Relaxed structures: I4/mmm NbGa3(112) on Pmc21 AlInN2(010) [wurtzite (10-10)]

2 cells of NbGa3(112) on 3 of AlInN2(010), with [1-10] along [001]; the film is strained by +0.4% and −3.3% in the plane and +1.2% along its normal. The learned potential PET-MAD placed the film on the substrate, for up to three pairs of terminations. DFT then relaxed up to 6 Å on each side of the interface, with the rest of the substrate held and the rest of the film rigid, and the same atoms of each slab alone.

The interface (24 Al, 36 Ga, 24 In, 48 N and 12 Nb atoms), relaxed in r2SCAN+rVV10:
144
Lattice="0 5.3682 0 -9.8641 0 0 0 0 50.4" pbc="T T F"
N -6.577 3.134 7.603
N -3.288 3.134 7.603
N 0 3.134 7.603
In -6.578 5.17 7.761
In -3.29 5.17 7.761
In -0.002 5.17 7.761
Al -8.22 2.661 8.386
Al -4.932 2.661 8.386
Al -1.644 2.661 8.386
N -8.222 0.783 8.625
N -4.934 0.783 8.625
N -1.646 0.783 8.625
N -8.221 3.475 10.151
N -4.933 3.475 10.151
N -1.645 3.475 10.151
Al -8.22 5.346 10.366
Al -4.932 5.346 10.366
Al -1.644 5.346 10.366
N -6.577 0.509 11.181
N -3.289 0.509 11.181
N -0.001 0.509 11.181
In -6.577 2.694 11.245
In -3.289 2.694 11.245
In -0.001 2.694 11.245
In -6.576 5.364 13.276
In -3.288 5.364 13.276
In 0 5.364 13.276
N -6.576 3.183 13.356
N -3.288 3.183 13.356
N 0 3.183 13.356
Al -8.22 2.673 14.219
Al -4.932 2.673 14.219
Al -1.644 2.673 14.219
N -8.22 0.796 14.372
N -4.932 0.796 14.372
N -1.644 0.796 14.372
N -8.22 3.481 15.915
N -4.932 3.481 15.915
N -1.644 3.481 15.915
Al -8.22 5.357 16.068
Al -4.932 5.357 16.068
Al -1.644 5.357 16.068
N -6.576 0.499 16.931
N -3.288 0.499 16.931
N 0 0.499 16.931
In -6.576 2.68 17.011
In -3.288 2.68 17.011
In 0 2.68 17.011
In -6.576 5.364 19.038
In -3.288 5.364 19.038
In 0 5.364 19.038
N -6.576 3.183 19.118
N -3.288 3.183 19.118
N 0 3.183 19.118
Al -8.22 2.673 19.981
Al -4.932 2.673 19.981
Al -1.644 2.673 19.981
N -8.22 0.796 20.134
N -4.932 0.796 20.134
N -1.644 0.796 20.134
N -8.22 3.481 21.677
N -4.932 3.481 21.677
N -1.644 3.481 21.677
Al -8.22 5.357 21.83
Al -4.932 5.357 21.83
Al -1.644 5.357 21.83
N -6.576 0.499 22.693
N -3.288 0.499 22.693
N 0 0.499 22.693
In -6.576 2.68 22.773
In -3.288 2.68 22.773
In 0 2.68 22.773
In -9.828 5.365 24.799
In -6.616 5.363 24.801
In -3.294 5.359 24.787
N -9.843 3.187 24.885
N -6.605 3.187 24.872
N -3.293 3.181 24.863
Al -4.953 2.672 25.711
Al -1.64 2.665 25.717
N -4.964 0.798 25.841
N -1.623 0.79 25.832
Al -8.216 2.683 25.783
N -8.219 0.804 25.991
N -4.964 3.487 27.377
N -1.649 3.473 27.395
N -8.202 3.518 27.499
Al -1.66 5.349 27.516
Al -4.914 5.353 27.519
Al -8.239 0.029 27.707
N -3.284 0.506 28.272
N -0.093 0.509 28.549
In -3.315 2.677 28.526
N -6.5 0.507 28.597
In -0.017 2.8 28.599
In -6.553 2.853 28.679
Ga -3.26 5.082 30.122
Nb -5.997 0.607 30.54
Nb -0.557 0.597 30.558
Ga -5.231 3.413 30.925
Ga -0.882 3.328 31.019
Ga -8.23 1.983 31.224
Ga -8.214 4.596 31.239
Ga -3.233 1.913 31.267
Ga -4.429 0.412 33.224
Ga -9.441 0.552 33.297
Ga -6.869 1.857 33.408
Nb -9.373 3.235 33.426
Ga -6.868 4.522 33.433
Ga -2.025 4.515 33.38
Ga -1.947 1.874 33.51
Nb -4.423 3.117 33.504
Nb -8.058 0.528 35.698
Nb -3.124 0.518 35.735
Ga -5.572 1.844 35.734
Ga -8.018 3.213 35.703
Ga -3.08 3.205 35.741
Ga -5.57 4.556 35.749
Ga -0.655 4.572 35.725
Ga -0.63 1.857 35.779
Ga -6.715 0.518 38.038
Ga -1.783 0.518 38.038
Ga -9.18 1.867 38.041
Ga -4.248 1.867 38.041
Nb -6.715 3.201 38.039
Nb -1.783 3.201 38.039
Ga -9.181 4.537 38.039
Ga -4.249 4.537 38.039
Nb -5.352 0.518 40.343
Nb -0.42 0.518 40.343
Ga -5.433 3.203 40.327
Ga -0.501 3.203 40.327
Ga -7.834 1.83 40.365
Ga -2.902 1.83 40.365
Ga -7.835 4.572 40.361
Ga -2.903 4.572 40.361
Nb -8.951 3.203 42.498
Nb -4.019 3.203 42.498
Ga -6.456 1.916 42.668
Ga -1.524 1.916 42.668
Ga -6.459 4.494 42.661
Ga -1.527 4.494 42.661
Ga -8.931 0.517 42.994
Ga -3.999 0.517 42.994

The strained slab of I4/mmm NbGa3(112) alone (36 Ga and 12 Nb atoms), relaxed in r2SCAN+rVV10:
48
Lattice="0 5.3682 0 -9.8641 0 0 0 0 25.6" pbc="T T F"
Ga -5.721 3.546 6.709
Ga -0.789 3.546 6.709
Ga -8.229 2.157 7.018
Ga -3.298 2.156 7.018
Ga -8.23 4.936 7.017
Ga -3.298 4.936 7.017
Nb -5.734 0.862 7.153
Nb -0.802 0.862 7.153
Ga -9.252 0.862 9.332
Ga -4.32 0.863 9.332
Ga -6.862 2.223 9.319
Ga -1.93 2.224 9.319
Nb -9.352 3.546 9.327
Nb -4.42 3.547 9.327
Ga -6.862 4.869 9.319
Ga -1.93 4.869 9.319
Ga -5.541 2.198 11.637
Ga -0.609 2.198 11.637
Ga -7.997 3.547 11.614
Ga -3.065 3.547 11.614
Ga -5.542 4.896 11.637
Ga -0.61 4.896 11.637
Nb -8.009 0.864 11.673
Nb -3.077 0.863 11.673
Ga -6.671 0.864 13.945
Ga -1.739 0.864 13.945
Ga -9.136 2.212 13.948
Ga -4.204 2.212 13.948
Nb -6.671 3.547 13.946
Nb -1.739 3.547 13.946
Ga -9.137 4.883 13.947
Ga -4.205 4.883 13.947
Ga -5.389 3.548 16.235
Ga -0.457 3.548 16.235
Nb -5.308 0.864 16.251
Nb -0.376 0.864 16.251
Ga -7.79 2.175 16.273
Ga -2.858 2.175 16.273
Ga -7.791 4.918 16.269
Ga -2.859 4.918 16.269
Nb -8.907 3.548 18.405
Nb -3.975 3.548 18.405
Ga -6.412 2.262 18.576
Ga -1.48 2.262 18.576
Ga -6.415 4.839 18.569
Ga -1.483 4.839 18.569
Ga -8.887 0.863 18.902
Ga -3.955 0.863 18.902
